Relaxed surfaces of Sc5Ge4 (Pnma)

Miller indices refer to the conventional cell with roughly a = 7.2 Å, b = 13.8 Å, c = 7.2 Å. A slab's termination, or an adsorbate's site, needn't be the most stable one. Unless it was free, the lattice is the bulk crystal's, which may come from another functional.

A (101) slab (48 Ge and 60 Sc atoms), relaxed in r2SCAN:
108
Lattice="10.1754 0 0 0 13.7731 0 0 0 30.5682" pbc="T T F"
Ge 1.777 3.443 7.67
Ge 7.827 3.443 8.541
Sc 10.025 1.776 8.7
Ge 5.209 3.443 8.656
Sc 10.025 5.111 8.7
Sc 3.302 1.399 8.807
Sc 3.302 5.488 8.807
Ge 5.854 7.656 8.767
Ge 5.854 13.004 8.767
Ge 1.177 7.553 8.883
Sc 8.533 7.958 8.938
Sc 8.533 12.702 8.938
Ge 1.177 13.107 8.883
Sc 1.002 10.33 9.042
Sc 6.082 10.33 9.01
Sc 3.56 8.456 10.009
Sc 3.56 12.204 10.009
Sc 6.491 1.556 10.174
Ge 1.524 3.443 10.184
Sc 6.491 5.331 10.174
Ge 8.583 10.33 10.206
Ge 8.889 0.611 11.12
Ge 8.889 6.276 11.12
Sc 4.067 3.443 11.305
Sc 9.03 3.443 11.257
Ge 4.094 0.602 11.483
Ge 4.094 6.284 11.483
Sc 0.18 8.551 11.634
Ge 2.275 10.33 11.648
Sc 0.18 12.109 11.634
Sc 6.803 8.293 11.702
Ge 4.906 10.33 11.7
Sc 6.803 12.367 11.702
Sc 1.469 1.405 12.083
Sc 1.469 5.482 12.083
Ge 6.599 3.443 12.516
Ge 8.623 10.33 12.975
Sc 3.574 8.276 13.473
Sc 3.574 12.384 13.473
Sc 8.346 1.398 13.788
Ge 0.073 3.443 13.755
Ge 2.76 3.443 13.76
Sc 8.346 5.489 13.788
Sc 4.88 1.649 13.851
Sc 4.88 5.238 13.851
Ge 0.935 7.486 14.004
Ge 0.935 13.174 14.004
Sc 1.032 10.33 14.187
Sc 6.159 10.33 14.202
Ge 6.349 7.48 14.331
Ge 6.349 13.18 14.331
Sc 8.723 8.53 15.068
Sc 8.723 12.13 15.068
Ge 6.637 3.443 15.176
Ge 3.539 10.33 15.393
Sc 1.452 1.643 15.5
Sc 1.452 5.243 15.5
Ge 3.827 0.593 16.238
Ge 3.827 6.293 16.238
Sc 4.016 3.443 16.367
Sc 9.143 3.443 16.381
Ge 9.241 0.599 16.564
Ge 9.241 6.287 16.564
Sc 5.295 8.535 16.717
Sc 5.295 12.125 16.717
Sc 1.829 8.285 16.78
Ge 7.416 10.33 16.808
Ge 10.102 10.33 16.813
Sc 1.829 12.375 16.78
Sc 6.601 1.389 17.095
Sc 6.601 5.497 17.095
Ge 1.553 3.443 17.594
Ge 3.576 10.33 18.052
Sc 8.707 8.292 18.485
Sc 8.707 12.368 18.485
Sc 3.372 1.406 18.866
Sc 9.995 1.664 18.934
Ge 5.269 3.443 18.868
Ge 7.901 3.443 18.92
Sc 9.995 5.222 18.934
Sc 3.372 5.48 18.866
Ge 6.081 7.489 19.085
Ge 6.081 13.171 19.085
Sc 1.146 10.33 19.311
Sc 6.108 10.33 19.263
Ge 1.287 7.497 19.449
Ge 1.287 13.163 19.449
Ge 1.592 3.443 20.362
Sc 3.684 8.442 20.394
Ge 8.651 10.33 20.384
Sc 3.684 12.217 20.394
Sc 6.615 1.569 20.559
Sc 6.615 5.317 20.559
Sc 9.173 3.443 21.527
Sc 1.642 1.071 21.63
Sc 4.094 3.443 21.558
Sc 1.642 5.815 21.63
Ge 8.999 0.666 21.685
Ge 8.999 6.22 21.685
Ge 4.321 0.769 21.801
Ge 4.321 6.117 21.801
Sc 6.874 8.285 21.762
Sc 6.874 12.374 21.762
Sc 0.15 8.663 21.868
Ge 4.966 10.33 21.912
Sc 0.15 11.997 21.868
Ge 2.349 10.33 22.027
Ge 8.398 10.33 22.898

A (100) slab (32 Ge and 40 Sc atoms), relaxed in r2SCAN with the first 36 atoms held:
72
Lattice="7.2283 0 0 0 13.7731 0 0 0 30.3701" pbc="T T F"
Sc 4.888 1.39 11.842
Sc 4.888 5.497 11.842
Ge 2.747 3.443 12.177
Sc 6.06 8.527 12.467
Sc 6.06 12.132 12.467
Ge 1.021 10.33 12.746
Sc 0.018 3.443 13.128
Ge 0.225 0.597 13.179
Ge 0.225 6.289 13.179
Ge 3.839 7.484 13.61
Ge 3.839 13.176 13.61
Sc 3.632 10.33 13.661
Ge 4.635 3.443 14.044
Sc 2.446 1.641 14.323
Sc 2.446 5.246 14.323
Ge 6.362 10.33 14.612
Sc 1.274 8.276 14.948
Sc 1.274 12.384 14.948
Sc 5.954 1.39 15.423
Sc 5.954 5.497 15.423
Ge 0.867 3.443 15.758
Sc 4.782 8.527 16.048
Sc 4.782 12.132 16.048
Ge 2.593 10.33 16.326
Sc 3.596 3.443 16.709
Ge 3.389 0.597 16.76
Ge 3.389 6.289 16.76
Ge 7.003 7.484 17.191
Sc 7.21 10.33 17.242
Ge 7.003 13.176 17.191
Ge 6.207 3.443 17.625
Sc 1.168 1.641 17.903
Sc 1.168 5.246 17.903
Ge 4.481 10.33 18.193
Sc 2.34 8.276 18.529
Sc 2.34 12.384 18.529
Ge 6.791 10.33 7.527
Sc 1.348 8.116 8.303
Sc 1.348 12.543 8.303
Sc 4.889 8.537 8.876
Sc 4.889 12.122 8.876
Ge 2.682 10.33 9.243
Ge 3.26 0.587 9.384
Ge 3.26 6.3 9.384
Sc 3.761 3.443 9.506
Sc 0.007 10.33 10.138
Ge 6.912 7.44 10.178
Ge 6.912 13.22 10.178
Ge 6.249 3.443 10.536
Sc 1.125 1.651 10.723
Sc 1.125 5.235 10.723
Ge 4.496 10.33 11.027
Sc 2.353 8.231 11.424
Sc 2.353 12.428 11.424
Sc 4.875 1.345 18.946
Sc 4.875 5.542 18.946
Ge 2.733 3.443 19.344
Sc 6.103 8.538 19.647
Sc 6.103 12.122 19.647
Ge 0.979 10.33 19.834
Ge 0.317 0.554 20.192
Sc 7.222 3.443 20.232
Ge 0.317 6.333 20.192
Sc 3.467 10.33 20.864
Ge 3.969 7.473 20.986
Ge 3.969 13.186 20.986
Ge 4.546 3.443 21.127
Sc 2.339 1.651 21.494
Sc 2.339 5.236 21.494
Sc 5.88 1.23 22.067
Sc 5.88 5.657 22.067
Ge 0.437 3.443 22.843
